Relaxed structures: Cs2Cu2SSe

In Cs2Cu2SSe, every Cs atom was replaced by Na, K or Rb. Each began in the structure of Cs2Cu2SSe, and the atoms and the lattice relaxed within its symmetry.

Cs2Cu2SSe (Amm2), relaxed in r2SCAN:
{"group": "Amm2", "cell": {"a": 5.115, "b": 5.448, "c": 15.199}, "sites": [["Cs", "2a", 0, 0, 0.0004], ["Cs", "2b", 0.5, 0, 0.7097], ["Cu", "4c", 0.2516, 0, 0.3625], ["S", "2b", 0.5, 0, 0.4762], ["Se", "2a", 0, 0, 0.2396]]}

Cs2Cu2SSe (Amm2), relaxed in r2SCAN+D3(BJ)-ATM:
{"group": "Amm2", "cell": {"a": 5.085, "b": 5.374, "c": 15.127}, "sites": [["Cs", "2a", 0, 0, 0.0011], ["Cs", "2b", 0.5, 0, 0.7091], ["Cu", "4c", 0.2515, 0, 0.3625], ["S", "2b", 0.5, 0, 0.4769], ["Se", "2a", 0, 0, 0.2388]]}

Na2Cu2SSe (Amm2), unstable to distortion according to a learned potential, relaxed in PBEsol:
{"group": "Amm2", "cell": {"a": 4.757, "b": 4.208, "c": 13.557}, "sites": [["Cu", "4c", 0.2506, 0, 0.6371], ["Na", "2a", 0, 0, 0.9926], ["Na", "2b", 0.5, 0, 0.2973], ["S", "2b", 0.5, 0, 0.5062], ["Se", "2a", 0, 0, 0.7788]]}

Na2Cu2SSe (Amm2), unstable to distortion according to a learned potential, relaxed in r2SCAN+D3(BJ)-ATM:
{"group": "Amm2", "cell": {"a": 4.72, "b": 4.131, "c": 13.633}, "sites": [["Cu", "4c", 0.2505, 0, 0.6372], ["Na", "2a", 0, 0, 0.9898], ["Na", "2b", 0.5, 0, 0.3], ["S", "2b", 0.5, 0, 0.5058], ["Se", "2a", 0, 0, 0.7792]]}

K2Cu2SSe (Amm2), relaxed in PBEsol:
{"group": "Amm2", "cell": {"a": 4.9, "b": 4.795, "c": 14.323}, "sites": [["Cu", "4c", 0.2509, 0, 0.6374], ["K", "2a", 0, 0, 0.9965], ["K", "2b", 0.5, 0, 0.2928], ["S", "2b", 0.5, 0, 0.5151], ["Se", "2a", 0, 0, 0.7699]]}

K2Cu2SSe (Amm2), relaxed in r2SCAN+D3(BJ)-ATM:
{"group": "Amm2", "cell": {"a": 4.89, "b": 4.721, "c": 14.412}, "sites": [["Cu", "4c", 0.2509, 0, 0.6375], ["K", "2a", 0, 0, 0.9947], ["K", "2b", 0.5, 0, 0.2944], ["S", "2b", 0.5, 0, 0.515], ["Se", "2a", 0, 0, 0.7699]]}

Rb2Cu2SSe (Amm2), relaxed in r2SCAN+D3(BJ)-ATM:
{"group": "Amm2", "cell": {"a": 4.977, "b": 5.017, "c": 14.737}, "sites": [["Cu", "4c", 0.2512, 0, 0.3625], ["Rb", "2a", 0, 0, 0.003], ["Rb", "2b", 0.5, 0, 0.7077], ["S", "2b", 0.5, 0, 0.4812], ["Se", "2a", 0, 0, 0.2341]]}

Rb2Cu2SSe (Amm2), held on the lattice of Cs2Cu2SSe, relaxed in r2SCAN:
{"group": "Amm2", "cell": {"a": 5.115, "b": 5.448, "c": 15.201}, "sites": [["Cu", "4c", 0.2513, 0, 0.3626], ["Rb", "2a", 0, 0, 0.9995], ["Rb", "2b", 0.5, 0, 0.7106], ["S", "2b", 0.5, 0, 0.4768], ["Se", "2a", 0, 0, 0.2388]]}

Rb2Cu2SSe (Amm2), held on the lattice of Cs2Cu2SSe, relaxed in PBEsol:
{"group": "Amm2", "cell": {"a": 5.067, "b": 5.358, "c": 14.979}, "sites": [["Cu", "4c", 0.2511, 0, 0.3627], ["Rb", "2a", 0, 0, 0.9991], ["Rb", "2b", 0.5, 0, 0.711], ["S", "2b", 0.5, 0, 0.4781], ["Se", "2a", 0, 0, 0.2373]]}

Rb2Cu2SSe (Amm2), held on the lattice of Cs2Cu2SSe, relaxed in r2SCAN+D3(BJ)-ATM:
{"group": "Amm2", "cell": {"a": 5.085, "b": 5.373, "c": 15.13}, "sites": [["Cu", "4c", 0.2512, 0, 0.3626], ["Rb", "2a", 0, 0, 0.0003], ["Rb", "2b", 0.5, 0, 0.7099], ["S", "2b", 0.5, 0, 0.4776], ["Se", "2a", 0, 0, 0.2379]]}
